Relaxed crystal structures

RbLiCu2Cl4 (I222), relaxed in r2SCAN+rVV10:
{"group": "I222", "cell": {"a": 6.345, "b": 7.455, "c": 8.177}, "sites": [["Rb", "2a", 0, 0, 0], ["Li", "2c", 0, 0, 0.5], ["Cu", "4j", 0, 0.5, 0.1564], ["Cl", "8k", 0.229, 0.1699, 0.3306]]}

LiZrON (Pmmn), relaxed in r2SCAN+rVV10:
{"group": "Pmmn", "origin": 2, "cell": {"a": 3.211, "b": 4.309, "c": 6.265}, "sites": [["Zr", "2a", 0.25, 0.25, 0.6454], ["Li", "2a", 0.25, 0.25, 0.1155], ["O", "2b", 0.25, 0.75, 0.1316], ["N", "2b", 0.25, 0.75, 0.5993]]}

NaZrON (Pmmn), relaxed in r2SCAN+rVV10:
{"group": "Pmmn", "origin": 2, "cell": {"a": 3.247, "b": 4.44, "c": 6.817}, "sites": [["Zr", "2a", 0.25, 0.25, 0.6282], ["Na", "2a", 0.25, 0.25, 0.1071], ["O", "2b", 0.25, 0.75, 0.1649], ["N", "2b", 0.25, 0.75, 0.5902]]}

LiZrON (Cmcm), relaxed in r2SCAN+rVV10:
{"group": "Cmcm", "cell": {"a": 3.276, "b": 12.768, "c": 4.338}, "sites": [["Li", "4c", 0, 0.072, 0.25], ["Zr", "4c", 0, 0.3215, 0.25], ["O", "4c", 0, 0.9227, 0.25], ["N", "4c", 0, 0.6978, 0.25]]}

LiSc2O2N (P-3m1), relaxed in r2SCAN+rVV10:
{"group": "P-3m1", "cell": {"a": 3.127, "c": 7.43}, "sites": [["N", "1a", 0, 0, 0], ["Li", "1b", 0, 0, 0.5], ["Sc", "2d", "1/3", "2/3", 0.177], ["O", "2d", "1/3", "2/3", 0.6752]]}

LiY2O2N (R3m), relaxed in r2SCAN+rVV10:
{"group": "R3m", "cell": {"a": 3.421, "c": 24.154}, "sites": [["N", "3a", 0, 0, 0], ["Y", "3a", 0, 0, 0.3888], ["Y", "3a", 0, 0, 0.604], ["O", "3a", 0, 0, 0.774], ["O", "3a", 0, 0, 0.2288], ["Li", "3a", 0, 0, 0.1528]]}

LiYZrON2 (R3m), relaxed in r2SCAN+rVV10:
{"group": "R3m", "cell": {"a": 3.333, "c": 24.028}, "sites": [["N", "3a", 0, 0, 0], ["Zr", "3a", 0, 0, 0.3897], ["Y", "3a", 0, 0, 0.6034], ["N", "3a", 0, 0, 0.7658], ["O", "3a", 0, 0, 0.2267], ["Li", "3a", 0, 0, 0.1495]]}

LiYZr2N4 (R-3m), relaxed in r2SCAN+rVV10:
{"group": "R-3m", "cell": {"a": 3.302, "c": 31.578}, "sites": [["Y", "3a", 0, 0, 0], ["Li", "3b", 0, 0, 0.5], ["N", "6c", 0, 0, 0.3784], ["Zr", "6c", 0, 0, 0.2428], ["N", "6c", 0, 0, 0.1209]]}

LiYZrON2 (P3m1), relaxed in r2SCAN+rVV10:
{"group": "P3m1", "cell": {"a": 3.312, "c": 7.763}, "sites": [["N", "1a", 0, 0, 0], ["Zr", "1b", "1/3", "2/3", 0.1815], ["N", "1c", "2/3", "1/3", 0.3082], ["Li", "1a", 0, 0, 0.4816], ["O", "1b", "1/3", "2/3", 0.664], ["Y", "1c", "2/3", "1/3", 0.812]]}

LiYZrON2 (Imm2), relaxed in r2SCAN+rVV10:
{"group": "Imm2", "cell": {"a": 3.319, "b": 4.331, "c": 10.565}, "sites": [["Li", "2a", 0, 0, 0], ["Zr", "2a", 0, 0, 0.3998], ["Y", "2a", 0, 0, 0.7088], ["N", "2b", 0, 0.5, 1.0369], ["N", "2b", 0, 0.5, 0.3661], ["O", "2b", 0, 0.5, 0.759]]}

LiY2ZrON3 (R3m), relaxed in r2SCAN+rVV10:
{"group": "R3m", "cell": {"a": 3.368, "c": 32.484}, "sites": [["O", "3a", 0, 0, 0], ["Y", "3a", 0, 0, 0.6983], ["N", "3a", 0, 0, 0.412], ["Y", "3a", 0, 0, 0.1199], ["N", "3a", 0, 0, 0.8326], ["Zr", "3a", 0, 0, 0.541], ["N", "3a", 0, 0, 0.2387], ["Li", "3a", 0, 0, 0.9432]]}

LiYZrON2 (Imm2), relaxed in r2SCAN+rVV10:
{"group": "Imm2", "cell": {"a": 3.3, "b": 4.38, "c": 10.434}, "sites": [["Li", "2a", 0, 0, 0.015], ["Y", "2a", 0, 0, 0.3393], ["Zr", "2a", 0, 0, 0.6507], ["N", "2b", 0, 0.5, -0.0033], ["N", "2b", 0, 0.5, 0.2798], ["O", "2b", 0, 0.5, 0.6644]]}

LiScZrON2 (Imm2), relaxed in r2SCAN+rVV10:
{"group": "Imm2", "cell": {"a": 3.188, "b": 4.287, "c": 9.844}, "sites": [["Li", "2a", 0, 0, 0.015], ["Sc", "2a", 0, 0, 0.3918], ["Zr", "2a", 0, 0, 0.7074], ["N", "2b", 0, 0.5, 0.0474], ["N", "2b", 0, 0.5, 0.3559], ["O", "2b", 0, 0.5, 0.7368]]}
